Relaxed crystal structures

ScSe3 (Cmcm), relaxed in r2SCAN+D4:
{"group": "Cmcm", "cell": {"a": 3.784, "b": 23.496, "c": 3.805}, "sites": [["Sc", "4c", 0, 0.1725, 0.25], ["Se", "4c", 0, 0.2929, 0.25], ["Se", "4c", 0, 0.576, 0.25], ["Se", "4c", 0, 0.9239, 0.25]]}

ScTe3 (Cmcm), relaxed in r2SCAN+D4:
{"group": "Cmcm", "cell": {"a": 4.177, "b": 24.948, "c": 4.322}, "sites": [["Sc", "4c", 0, 0.1719, 0.25], ["Te", "4c", 0, 0.2923, 0.25], ["Te", "4c", 0, 0.5761, 0.25], ["Te", "4c", 0, 0.924, 0.25]]}

Y3C2 (P-3m1), relaxed in r2SCAN+D4:
{"group": "P-3m1", "cell": {"a": 3.625, "c": 9.248}, "sites": [["Y", "1a", 0, 0, 0], ["Y", "2d", "1/3", "2/3", 0.2951], ["C", "2d", "1/3", "2/3", 0.8278]]}
